Relaxed structures from a DFT study of CHCHCHC adsorbed on Rh(211)

They can include metastable forms and reference structures, such as a clean host or a free molecule. Learned potentials proposed many of the starting structures, and made any amorphous part.

A slab (C4H3Rh72), relaxed in rev-vdW-DF2 with the first 36 atoms held:
79
Lattice="10.4379 0 0 -2.0876 10.227 0 0 0 25" pbc="T T F"
Rh 9.394 0.852 6
Rh 7.307 2.557 6
Rh 5.219 4.261 6
Rh 3.131 5.966 6
Rh 1.044 7.67 6
Rh -1.044 9.375 6
Rh 3.479 0 6.778
Rh 1.392 1.704 6.778
Rh -0.696 3.409 6.778
Rh 7.654 5.114 6.778
Rh 5.567 6.818 6.778
Rh 3.479 8.523 6.778
Rh 5.915 0.852 7.556
Rh 3.827 2.557 7.556
Rh 1.74 4.261 7.556
Rh -0.348 5.966 7.556
Rh 8.002 7.67 7.556
Rh 5.915 9.375 7.556
Rh 0 0 8.334
Rh 8.35 1.704 8.334
Rh 6.263 3.409 8.334
Rh 4.175 5.114 8.334
Rh 2.088 6.818 8.334
Rh 0 8.523 8.334
Rh 2.436 0.852 9.112
Rh 0.348 2.557 9.112
Rh 8.698 4.261 9.112
Rh 6.611 5.966 9.112
Rh 4.523 7.67 9.112
Rh 2.436 9.375 9.112
Rh 6.959 0 9.89
Rh 4.871 1.704 9.89
Rh 2.783 3.409 9.89
Rh 0.696 5.114 9.89
Rh -1.392 6.818 9.89
Rh 6.959 8.523 9.89
Rh 9.372 0.852 10.64
Rh 5.217 4.258 10.645
Rh 3.127 5.958 10.65
Rh 1.038 7.649 10.647
Rh -1.04 9.356 10.628
Rh 7.295 2.539 10.667
Rh 1.382 1.7 11.387
Rh 9.712 3.361 11.441
Rh 7.637 5.093 11.408
Rh 5.548 6.801 11.4
Rh 3.458 8.5 11.414
Rh 1.363 10.211 11.411
Rh 5.901 0.851 12.175
Rh 3.822 2.568 12.17
Rh 1.746 4.253 12.174
Rh -0.347 5.952 12.177
Rh 7.996 7.673 12.184
Rh 5.912 9.374 12.181
Rh 8.332 10.195 12.91
Rh 6.262 3.415 13.034
Rh 4.189 5.107 13.042
Rh 2.092 6.806 13.031
Rh 0.011 8.483 13.004
Rh 8.328 1.729 13.259
Rh 8.683 4.296 13.724
Rh 6.604 6.007 13.714
Rh 4.531 7.638 13.716
Rh 2.384 9.35 13.71
Rh 2.439 0.809 13.805
Rh 0.344 2.566 13.808
Rh 4.804 1.66 14.41
Rh 2.8 3.421 14.429
Rh 0.671 5.083 14.422
Rh 9.029 6.794 14.419
Rh 4.761 10.146 14.408
Rh 7.021 8.6 14.523
C 0.631 0.758 14.616
C 8.15 1.244 15.234
C 8.258 10.194 15.591
C 8.977 0.255 15.906
H 7.653 1.988 15.876
H -1.591 9.619 16.316
H 6.553 10.179 16.906

A slab (C4H3Rh72), relaxed in rev-vdW-DF2 with the first 36 atoms held:
79
Lattice="10.4379 0 0 -2.0876 10.227 0 0 0 25" pbc="T T F"
Rh 9.394 0.852 6
Rh 7.307 2.557 6
Rh 5.219 4.261 6
Rh 3.131 5.966 6
Rh 1.044 7.67 6
Rh -1.044 9.375 6
Rh 3.479 0 6.778
Rh 1.392 1.704 6.778
Rh -0.696 3.409 6.778
Rh 7.654 5.114 6.778
Rh 5.567 6.818 6.778
Rh 3.479 8.523 6.778
Rh 5.915 0.852 7.556
Rh 3.827 2.557 7.556
Rh 1.74 4.261 7.556
Rh -0.348 5.966 7.556
Rh 8.002 7.67 7.556
Rh 5.915 9.375 7.556
Rh 0 0 8.334
Rh 8.35 1.704 8.334
Rh 6.263 3.409 8.334
Rh 4.175 5.114 8.334
Rh 2.088 6.818 8.334
Rh 0 8.523 8.334
Rh 2.436 0.852 9.112
Rh 0.348 2.557 9.112
Rh 8.698 4.261 9.112
Rh 6.611 5.966 9.112
Rh 4.523 7.67 9.112
Rh 2.436 9.375 9.112
Rh 6.959 0 9.89
Rh 4.871 1.704 9.89
Rh 2.783 3.409 9.89
Rh 0.696 5.114 9.89
Rh -1.392 6.818 9.89
Rh 6.959 8.523 9.89
Rh 9.382 0.847 10.649
Rh -1.059 9.364 10.643
Rh 7.298 2.548 10.653
Rh 5.209 4.246 10.651
Rh 3.128 5.955 10.653
Rh 1.035 7.662 10.652
Rh 1.368 1.681 11.4
Rh 9.726 3.389 11.395
Rh 7.629 5.095 11.402
Rh 5.541 6.795 11.411
Rh 3.471 8.502 11.396
Rh 1.373 10.195 11.406
Rh 5.916 0.844 12.178
Rh 3.821 2.553 12.173
Rh 1.745 4.261 12.174
Rh -0.35 5.967 12.181
Rh 8.005 7.67 12.182
Rh 5.905 9.37 12.184
Rh 8.349 1.708 13.04
Rh 6.267 3.411 13.048
Rh 4.19 5.079 13.016
Rh -0.038 8.543 12.996
Rh 8.336 10.225 13.034
Rh 2.054 6.778 13.066
Rh 2.414 0.857 13.703
Rh 0.329 2.544 13.701
Rh 8.675 4.241 13.687
Rh 6.614 5.966 13.711
Rh 4.527 7.654 13.818
Rh 2.395 9.42 13.778
Rh 6.965 0.018 14.426
Rh 4.837 1.694 14.416
Rh 2.738 3.374 14.414
Rh 6.936 8.484 14.421
Rh 0.629 5.056 14.476
Rh -1.35 6.819 14.489
C 2.732 7.65 14.693
C 0.1 6.346 15.941
C 2.221 7.78 16.011
C 1.045 7.237 16.527
H -0.58 5.888 16.687
H 2.833 8.375 16.699
H 0.846 7.501 17.574

A slab (C4H3Rh72), relaxed in rev-vdW-DF2 with the first 36 atoms held:
79
Lattice="10.4379 0 0 -2.0876 10.227 0 0 0 25" pbc="T T F"
Rh 9.394 0.852 6
Rh 7.307 2.557 6
Rh 5.219 4.261 6
Rh 3.131 5.966 6
Rh 1.044 7.67 6
Rh -1.044 9.375 6
Rh 3.479 0 6.778
Rh 1.392 1.704 6.778
Rh -0.696 3.409 6.778
Rh 7.654 5.114 6.778
Rh 5.567 6.818 6.778
Rh 3.479 8.523 6.778
Rh 5.915 0.852 7.556
Rh 3.827 2.557 7.556
Rh 1.74 4.261 7.556
Rh -0.348 5.966 7.556
Rh 8.002 7.67 7.556
Rh 5.915 9.375 7.556
Rh 0 0 8.334
Rh 8.35 1.704 8.334
Rh 6.263 3.409 8.334
Rh 4.175 5.114 8.334
Rh 2.088 6.818 8.334
Rh 0 8.523 8.334
Rh 2.436 0.852 9.112
Rh 0.348 2.557 9.112
Rh 8.698 4.261 9.112
Rh 6.611 5.966 9.112
Rh 4.523 7.67 9.112
Rh 2.436 9.375 9.112
Rh 6.959 0 9.89
Rh 4.871 1.704 9.89
Rh 2.783 3.409 9.89
Rh 0.696 5.114 9.89
Rh -1.392 6.818 9.89
Rh 6.959 8.523 9.89
Rh 3.133 5.966 10.637
Rh 1.038 7.652 10.649
Rh -1.049 9.349 10.641
Rh 9.383 0.839 10.66
Rh 7.3 2.544 10.658
Rh 5.21 4.245 10.654
Rh 1.373 1.691 11.399
Rh 9.723 3.384 11.411
Rh 7.636 5.094 11.398
Rh 5.55 6.798 11.4
Rh 3.466 8.505 11.405
Rh 1.373 10.202 11.39
Rh 5.933 0.867 12.173
Rh 3.835 2.552 12.176
Rh 1.754 4.271 12.163
Rh -0.352 5.968 12.18
Rh 7.985 7.69 12.206
Rh 5.896 9.367 12.189
Rh 6.274 3.401 13.034
Rh 4.181 5.102 13.035
Rh 2.084 6.805 13.027
Rh 0.005 8.525 13.03
Rh -2.061 10.204 13.04
Rh 8.317 1.677 13.215
Rh 2.48 0.847 13.696
Rh 8.672 4.291 13.708
Rh 6.604 5.963 13.697
Rh 4.488 7.611 13.692
Rh 2.411 9.349 13.689
Rh 0.351 2.568 13.796
Rh 4.857 1.653 14.416
Rh 2.761 3.366 14.409
Rh 0.661 5.076 14.41
Rh 9.023 6.773 14.419
C 9.687 1.105 14.546
Rh 4.733 10.12 14.491
Rh 6.949 8.44 14.563
C 9.934 0.232 15.655
H 0.532 0.267 16.019
C 5.641 9.315 16.046
C 6.964 9.645 16.425
H 5.05 8.692 16.729
H 7.389 9.208 17.336

A slab (C4H3Rh72), relaxed in rev-vdW-DF2 with the first 36 atoms held:
79
Lattice="10.4379 0 0 -2.0876 10.227 0 0 0 25" pbc="T T F"
Rh 9.394 0.852 6
Rh 7.307 2.557 6
Rh 5.219 4.261 6
Rh 3.131 5.966 6
Rh 1.044 7.67 6
Rh -1.044 9.375 6
Rh 3.479 0 6.778
Rh 1.392 1.704 6.778
Rh -0.696 3.409 6.778
Rh 7.654 5.114 6.778
Rh 5.567 6.818 6.778
Rh 3.479 8.523 6.778
Rh 5.915 0.852 7.556
Rh 3.827 2.557 7.556
Rh 1.74 4.261 7.556
Rh -0.348 5.966 7.556
Rh 8.002 7.67 7.556
Rh 5.915 9.375 7.556
Rh 0 0 8.334
Rh 8.35 1.704 8.334
Rh 6.263 3.409 8.334
Rh 4.175 5.114 8.334
Rh 2.088 6.818 8.334
Rh 0 8.523 8.334
Rh 2.436 0.852 9.112
Rh 0.348 2.557 9.112
Rh 8.698 4.261 9.112
Rh 6.611 5.966 9.112
Rh 4.523 7.67 9.112
Rh 2.436 9.375 9.112
Rh 6.959 0 9.89
Rh 4.871 1.704 9.89
Rh 2.783 3.409 9.89
Rh 0.696 5.114 9.89
Rh -1.392 6.818 9.89
Rh 6.959 8.523 9.89
Rh 7.302 2.556 10.636
Rh 5.217 4.258 10.645
Rh 1.041 7.651 10.627
Rh -1.075 9.38 10.617
Rh 9.379 0.841 10.656
Rh 3.123 5.948 10.653
Rh 1.373 1.668 11.419
Rh 9.727 3.384 11.399
Rh 7.636 5.091 11.403
Rh 5.549 6.797 11.402
Rh 3.458 8.5 11.414
Rh 1.378 10.216 11.403
Rh 5.918 0.865 12.166
Rh 3.822 2.546 12.174
Rh 1.746 4.269 12.185
Rh -0.359 5.94 12.18
Rh 8.006 7.665 12.174
Rh 5.928 9.379 12.188
Rh 0.02 8.495 12.908
Rh 8.35 1.7 13.026
Rh 6.261 3.4 13.044
Rh 4.172 5.102 13.033
Rh -2.073 10.2 13.129
Rh 2.103 6.787 13.177
Rh 0.32 2.572 13.692
Rh 8.669 4.263 13.703
Rh 6.616 5.946 13.702
Rh 4.569 7.645 13.71
Rh 2.389 0.814 13.839
Rh 2.441 9.372 13.807
Rh 4.821 1.658 14.412
Rh 2.738 3.361 14.415
Rh 0.628 5.005 14.441
Rh 6.898 8.46 14.443
Rh 4.838 10.179 14.41
Rh -1.363 6.88 14.513
C 1.178 8 14.475
C -1.097 9.997 14.989
H 0.454 0.482 15.644
C 0.265 7.836 15.584
C -0.873 8.728 15.715
H 0.574 7.262 16.468
H -1.374 8.674 16.691

A slab (C4H3Rh72), relaxed in rev-vdW-DF2 with the first 36 atoms held:
79
Lattice="10.4379 0 0 -2.0876 10.227 0 0 0 25" pbc="T T F"
Rh 9.394 0.852 6
Rh 7.307 2.557 6
Rh 5.219 4.261 6
Rh 3.131 5.966 6
Rh 1.044 7.67 6
Rh -1.044 9.375 6
Rh 3.479 0 6.778
Rh 1.392 1.704 6.778
Rh -0.696 3.409 6.778
Rh 7.654 5.114 6.778
Rh 5.567 6.818 6.778
Rh 3.479 8.523 6.778
Rh 5.915 0.852 7.556
Rh 3.827 2.557 7.556
Rh 1.74 4.261 7.556
Rh -0.348 5.966 7.556
Rh 8.002 7.67 7.556
Rh 5.915 9.375 7.556
Rh 0 0 8.334
Rh 8.35 1.704 8.334
Rh 6.263 3.409 8.334
Rh 4.175 5.114 8.334
Rh 2.088 6.818 8.334
Rh 0 8.523 8.334
Rh 2.436 0.852 9.112
Rh 0.348 2.557 9.112
Rh 8.698 4.261 9.112
Rh 6.611 5.966 9.112
Rh 4.523 7.67 9.112
Rh 2.436 9.375 9.112
Rh 6.959 0 9.89
Rh 4.871 1.704 9.89
Rh 2.783 3.409 9.89
Rh 0.696 5.114 9.89
Rh -1.392 6.818 9.89
Rh 6.959 8.523 9.89
Rh 7.303 2.552 10.646
Rh 5.215 4.259 10.644
Rh 9.384 0.835 10.66
Rh 3.12 5.955 10.665
Rh 1.034 7.654 10.657
Rh -1.053 9.361 10.659
Rh 1.384 1.672 11.421
Rh 9.731 3.382 11.392
Rh 7.654 5.108 11.38
Rh 5.546 6.806 11.394
Rh 3.44 8.509 11.43
Rh 1.386 10.2 11.422
Rh 5.912 0.866 12.168
Rh 3.839 2.564 12.178
Rh 1.751 4.244 12.191
Rh -0.341 5.956 12.179
Rh 7.997 7.666 12.176
Rh 5.898 9.384 12.201
Rh 8.33 1.712 13.034
Rh 6.277 3.439 12.995
Rh 4.185 5.095 13.032
Rh 2.088 6.803 13.049
Rh -0.013 8.493 13.023
Rh 8.331 10.226 13.045
Rh 2.394 0.793 13.713
Rh 0.305 2.556 13.687
Rh 8.69 4.258 13.694
Rh 6.617 5.951 13.695
Rh 4.532 7.623 13.685
Rh 2.405 9.322 13.819
Rh 0.658 5.067 14.428
Rh 9.019 6.773 14.417
Rh 6.945 8.458 14.419
Rh 4.993 1.763 14.512
Rh 2.717 3.42 14.52
Rh 4.917 10.136 14.465
C 3.204 1.728 15.359
C 5.202 0.074 15.617
C 2.809 0.45 15.881
C 1.832 9.737 15.964
H 4.004 10.015 16.277
H 1.865 0.263 16.401
H 1.735 8.817 16.551
